Relaxed structures: P-3m1 MgI2(0001) on P-3m1 SrMg2N2(0001)

3 cells of MgI2(0001) on 4 of SrMg2N2(0001), with [01-10] along [11-20]; the film is strained by +0.1% and +0.1% in the plane and +0.1% along its normal. The learned potential PET-MAD placed the film on the substrate, for up to three pairs of terminations. DFT then relaxed up to 6 Å on each side of the interface, with the rest of the substrate held and the rest of the film rigid, and the same atoms of each slab alone.

The interface (18 I, 33 Mg, 24 N and 12 Sr atoms), relaxed in r2SCAN+rVV10:
87
Lattice="7.2053 0 0 -3.6027 6.24 0 0 0 51.2" pbc="T T F"
Mg 1.801 1.041 6.896
Mg 5.403 1.041 6.896
Mg -0.001 4.161 6.896
Mg 3.602 4.161 6.896
N 0 2.079 7.48
N 3.602 2.079 7.48
N -1.802 5.199 7.48
N 1.801 5.199 7.48
Sr 0.009 0.006 9.25
Sr 3.612 0.006 9.25
Sr -1.792 3.126 9.25
Sr 1.81 3.126 9.25
N 1.803 1.04 11.041
N 5.406 1.04 11.041
N 0.002 4.16 11.041
N 3.605 4.16 11.041
Mg 0 2.08 11.59
Mg 3.603 2.08 11.59
Mg -1.801 5.2 11.59
Mg 1.801 5.2 11.59
Mg 1.801 1.04 13.244
Mg 5.404 1.04 13.244
Mg 0 4.16 13.244
Mg 3.603 4.16 13.244
N 0 2.08 13.806
N 3.603 2.08 13.806
N -1.801 5.2 13.806
N 1.801 5.2 13.806
Sr 0 0 15.584
Sr 3.603 0 15.584
Sr -1.801 3.12 15.584
Sr 1.801 3.12 15.584
N 1.801 1.04 17.363
N 5.404 1.04 17.363
N 0 4.16 17.363
N 3.603 4.16 17.363
Mg 0 2.08 17.924
Mg 3.603 2.08 17.924
Mg -1.801 5.2 17.924
Mg 1.801 5.2 17.924
Mg 1.802 1.04 19.582
Mg 5.404 1.039 19.58
Mg 0.001 4.161 19.579
Mg 3.603 4.161 19.579
N 0 2.081 20.141
N 3.603 2.081 20.141
N -1.801 5.199 20.14
N 1.802 5.2 20.139
Sr -1.8 3.119 21.908
Sr 1.802 3.124 21.913
Sr -3.602 6.239 21.916
Sr 0 6.239 21.915
N 1.802 1.048 23.655
N 5.405 1.035 23.668
N -0.003 4.16 23.674
N 3.608 4.16 23.674
Mg -0.001 2.082 24.244
Mg 3.606 2.082 24.243
Mg -1.8 5.201 24.251
Mg 1.802 5.198 24.259
I 1.852 0.315 27.467
I 5.459 2.422 27.457
I 1.847 4.496 27.472
Mg 6.655 0.331 29.136
Mg 3.068 2.409 29.141
Mg -0.563 4.496 29.146
I 4.258 0.335 30.803
I 0.657 2.411 30.788
I 4.245 4.491 30.811
I 1.859 0.333 34.329
I 5.462 2.413 34.329
I 1.859 4.493 34.329
Mg 6.663 0.334 35.993
Mg 3.061 2.414 35.993
Mg -0.542 4.494 35.993
I 4.261 0.333 37.658
I 0.659 2.413 37.658
I 4.261 4.493 37.658
I 1.855 0.327 41.178
I 5.458 2.407 41.178
I 1.855 4.487 41.178
Mg 6.659 0.327 42.836
Mg 3.057 2.407 42.836
Mg -0.546 4.487 42.836
I 4.259 0.327 44.488
I 0.656 2.407 44.488
I 4.259 4.487 44.488

The strained slab of P-3m1 MgI2(0001) alone (18 I and 9 Mg atoms), relaxed in r2SCAN+rVV10:
27
Lattice="7.2053 0 0 -3.6027 6.24 0 0 0 30.24" pbc="T T F"
I 1.872 0.332 6.627
I 5.475 2.412 6.627
I 1.872 4.492 6.627
Mg 6.677 0.333 8.283
Mg 3.074 2.413 8.283
Mg -0.529 4.493 8.283
I 4.275 0.332 9.945
I 0.672 2.412 9.945
I 4.275 4.492 9.945
I 1.873 0.333 13.454
I 5.476 2.413 13.454
I 1.873 4.493 13.454
Mg 6.677 0.334 15.119
Mg 3.075 2.414 15.119
Mg -0.528 4.494 15.119
I 4.275 0.333 16.783
I 0.673 2.413 16.783
I 4.275 4.493 16.783
I 1.869 0.327 20.303
I 5.472 2.407 20.303
I 1.869 4.487 20.303
Mg 6.673 0.327 21.961
Mg 3.071 2.407 21.961
Mg -0.532 4.487 21.961
I 4.273 0.327 23.613
I 0.67 2.407 23.613
I 4.273 4.487 23.613
